Relaxed crystal structures

LiSrSb (P-6m2), relaxed in LDA:
{"group": "P-6m2", "cell": {"a": 4.578, "c": 4.411}, "sites": [["Sr", "1a", 0, 0, 0], ["Li", "1f", "2/3", "1/3", 0.5], ["Sb", "1d", "1/3", "2/3", 0.5]]}

LiSr2AgSb2 (P-6m2), relaxed in r2SCAN+rVV10:
{"group": "P-6m2", "cell": {"a": 4.768, "c": 8.504}, "sites": [["Sr", "2g", 0, 0, 0.2499], ["Li", "1e", "2/3", "1/3", 0], ["Sb", "1c", "1/3", "2/3", 0], ["Ag", "1d", "1/3", "2/3", 0.5], ["Sb", "1f", "2/3", "1/3", 0.5]]}

LiSrSb (P-62m), relaxed in LDA:
{"group": "P-62m", "cell": {"a": 7.667, "c": 4.656}, "sites": [["Sr", "3g", 0.5739, 0, 0.5], ["Li", "3f", 0.2356, 0, 0], ["Sb", "2c", "1/3", "2/3", 0], ["Sb", "1b", 0, 0, 0.5]]}

LiSr2CuSb2 (P-6m2), relaxed in r2SCAN+rVV10:
{"group": "P-6m2", "cell": {"a": 4.61, "c": 8.654}, "sites": [["Sr", "2g", 0, 0, 0.2515], ["Li", "1e", "2/3", "1/3", 0], ["Sb", "1c", "1/3", "2/3", 0], ["Cu", "1d", "1/3", "2/3", 0.5], ["Sb", "1f", "2/3", "1/3", 0.5]]}

LiSr2AuSb2 (P-6m2), relaxed in LDA:
{"group": "P-6m2", "cell": {"a": 4.656, "c": 8.351}, "sites": [["Sr", "2g", 0, 0, 0.2501], ["Li", "1e", "2/3", "1/3", 0], ["Sb", "1c", "1/3", "2/3", 0], ["Au", "1d", "1/3", "2/3", 0.5], ["Sb", "1f", "2/3", "1/3", 0.5]]}

LiSrSb (F-43m), relaxed in LDA:
{"group": "F-43m", "cell": {"a": 7.229}, "sites": [["Sr", "4a", 0, 0, 0], ["Li", "4b", 0.5, 0.5, 0.5], ["Sb", "4c", 0.25, 0.25, 0.25]]}

SrMgSi (P63/mmc), relaxed in LDA:
{"group": "P6_3/mmc", "cell": {"a": 4.597, "c": 8.04}, "sites": [["Sr", "2a", 0, 0, 0], ["Mg", "2d", "1/3", "2/3", 0.75], ["Si", "2c", "1/3", "2/3", 0.25]]}

LiSr2AgAs2 (P-6m2), relaxed in r2SCAN+rVV10:
{"group": "P-6m2", "cell": {"a": 4.502, "c": 8.211}, "sites": [["Sr", "2g", 0, 0, 0.2487], ["Li", "1e", "2/3", "1/3", 0], ["As", "1c", "1/3", "2/3", 0], ["Ag", "1d", "1/3", "2/3", 0.5], ["As", "1f", "2/3", "1/3", 0.5]]}
